Relaxed surfaces of Hf4CN3 (R-3m)

Miller indices refer to the conventional cell with roughly a = 3.2 Å, c = 31.5 Å. A slab's termination, or an adsorbate's site, needn't be the most stable one. Unless it was free, the lattice is the bulk crystal's, which may come from another functional.

A (01-18) slab with CO added as an adsorbate (C9Hf32N24O), relaxed in RPBE with the first 32 atoms held:
66
Lattice="6.5119 0 0 0 13.0232 0 0 0 21.9645" pbc="T T F"
N 0 6.431 6.233
N 3.256 6.431 6.233
C 0 9.791 6.219
C 3.256 9.791 6.219
N 0 0.072 6.276
N 3.256 0.072 6.276
N 0 3.255 6.265
N 3.256 3.255 6.265
Hf 1.628 1.643 6.433
Hf 4.884 1.643 6.433
Hf 1.628 4.882 6.423
Hf 4.884 4.882 6.423
Hf 1.628 8.159 6.362
Hf 4.884 8.159 6.362
Hf 1.628 11.376 6.387
Hf 4.884 11.376 6.387
N 1.628 1.632 8.518
N 4.884 1.632 8.518
N 1.628 4.869 8.518
N 4.884 4.869 8.518
C 1.628 8.138 8.528
C 4.884 8.138 8.528
N 1.628 11.419 8.497
N 4.884 11.419 8.497
Hf 0 6.541 8.64
Hf 3.256 6.541 8.64
Hf 0 9.742 8.622
Hf 3.256 9.742 8.622
Hf 0 0.012 8.656
Hf 3.256 0.012 8.656
Hf 0 3.243 8.664
Hf 3.256 3.243 8.664
Hf 1.615 1.604 10.844
Hf 4.898 1.604 10.844
Hf 1.63 4.898 10.849
Hf 4.883 4.898 10.849
Hf 1.628 8.11 10.826
Hf 4.884 8.11 10.826
Hf 1.606 11.427 10.841
Hf 4.906 11.427 10.841
N 0 0.006 10.914
C 0 6.508 10.937
C 3.256 6.511 10.939
N 3.256 9.788 10.943
N 0 3.226 10.984
N 3.256 3.226 10.967
N 0 9.779 10.963
N 3.256 13.019 10.964
Hf 3.256 9.771 13.038
Hf 0.001 3.27 13.102
Hf 3.256 3.27 13.084
Hf 0 6.489 13.106
Hf 3.256 6.491 13.106
Hf 0 9.763 13.064
Hf 3.256 13.014 13.067
N 1.658 1.584 13.153
N 4.855 1.584 13.153
C 1.627 4.862 13.245
C 4.886 4.862 13.245
N 1.625 8.21 13.225
N 4.888 8.21 13.225
N 1.663 11.368 13.162
N 4.85 11.367 13.16
Hf 0 12.985 13.198
C 6.511 12.856 15.464
O 6.511 12.747 16.628

A (01-18) slab with CO added as an adsorbate (C9Hf32N24O), relaxed in RPBE with the first 32 atoms held:
66
Lattice="6.5119 0 0 0 13.0232 0 0 0 21.9645" pbc="T T F"
N 0 6.431 6.233
N 3.256 6.431 6.233
C 0 9.791 6.219
C 3.256 9.791 6.219
N 0 0.072 6.276
N 3.256 0.072 6.276
N 0 3.255 6.265
N 3.256 3.255 6.265
Hf 1.628 1.643 6.433
Hf 4.884 1.643 6.433
Hf 1.628 4.882 6.423
Hf 4.884 4.882 6.423
Hf 1.628 8.159 6.362
Hf 4.884 8.159 6.362
Hf 1.628 11.376 6.387
Hf 4.884 11.376 6.387
N 1.628 1.632 8.518
N 4.884 1.632 8.518
N 1.628 4.869 8.518
N 4.884 4.869 8.518
C 1.628 8.138 8.528
C 4.884 8.138 8.528
N 1.628 11.419 8.497
N 4.884 11.419 8.497
Hf 0 6.541 8.64
Hf 3.256 6.541 8.64
Hf 0 9.742 8.622
Hf 3.256 9.742 8.622
Hf 0 0.012 8.656
Hf 3.256 0.012 8.656
Hf 0 3.243 8.664
Hf 3.256 3.243 8.664
Hf 1.607 1.596 10.828
Hf 4.904 1.596 10.828
Hf 1.612 8.13 10.844
Hf 4.9 8.13 10.844
Hf 1.597 11.4 10.827
Hf 4.914 11.4 10.827
Hf 1.628 4.905 10.854
Hf 4.883 4.905 10.854
C 0 6.515 10.946
C 3.256 6.516 10.938
N 3.256 13.013 10.938
N 0 0.005 10.983
N 0 3.225 10.976
N 3.256 3.219 10.971
N 0 9.782 10.959
N 3.256 9.792 10.956
Hf 3.256 0.007 13.029
Hf 0 3.255 13.092
Hf 3.256 3.275 13.083
Hf 0 6.501 13.115
Hf 3.256 6.492 13.103
Hf 3.256 9.749 13.057
N 1.742 11.407 13.064
N 4.77 11.407 13.064
N 1.636 1.56 13.167
N 4.876 1.56 13.167
C 1.626 4.858 13.239
C 4.886 4.858 13.239
N 1.639 8.205 13.22
N 4.873 8.205 13.22
Hf 0 9.857 13.246
Hf 0 12.899 13.253
C 0 11.238 14.979
O 0 12.353 15.521

A (01-18) slab with CO added as an adsorbate (C9Hf32N24O), relaxed in RPBE with the first 32 atoms held:
66
Lattice="6.5119 0 0 0 13.0232 0 0 0 21.9645" pbc="T T F"
N 0 6.431 6.233
N 3.256 6.431 6.233
C 0 9.791 6.219
C 3.256 9.791 6.219
N 0 0.072 6.276
N 3.256 0.072 6.276
N 0 3.255 6.265
N 3.256 3.255 6.265
Hf 1.628 1.643 6.433
Hf 4.884 1.643 6.433
Hf 1.628 4.882 6.423
Hf 4.884 4.882 6.423
Hf 1.628 8.159 6.362
Hf 4.884 8.159 6.362
Hf 1.628 11.376 6.387
Hf 4.884 11.376 6.387
N 1.628 1.632 8.518
N 4.884 1.632 8.518
N 1.628 4.869 8.518
N 4.884 4.869 8.518
C 1.628 8.138 8.528
C 4.884 8.138 8.528
N 1.628 11.419 8.497
N 4.884 11.419 8.497
Hf 0 6.541 8.64
Hf 3.256 6.541 8.64
Hf 0 9.742 8.622
Hf 3.256 9.742 8.622
Hf 0 0.012 8.656
Hf 3.256 0.012 8.656
Hf 0 3.243 8.664
Hf 3.256 3.243 8.664
Hf 1.617 1.643 10.813
Hf 4.884 1.633 10.834
Hf 1.63 8.107 10.815
Hf 4.884 8.11 10.823
Hf 1.629 11.417 10.798
Hf 4.882 11.413 10.799
N 3.252 0.005 10.945
N 6.51 0 10.95
Hf 1.62 4.875 10.85
Hf 4.878 4.889 10.899
C 3.254 6.508 10.946
C 6.511 6.513 10.935
N 3.256 3.222 10.981
N 6.508 3.22 11
N 0.003 9.783 10.952
N 3.254 9.78 10.953
Hf 3.262 9.776 13.044
Hf 6.51 9.782 13.041
Hf 3.26 12.989 13.031
Hf 6.499 12.995 13.035
N 4.876 1.5 13.103
Hf 0.043 6.548 13.083
Hf 3.218 6.528 13.098
N 1.622 1.574 13.209
Hf 3.166 3.236 13.18
Hf 0.057 3.256 13.242
C 1.625 4.883 13.225
N 1.635 8.221 13.232
N 4.886 8.23 13.228
N 1.626 11.395 13.191
N 4.882 11.397 13.199
C 4.912 4.925 13.285
C 4.711 4.081 14.493
O 5.74 3.709 15.233
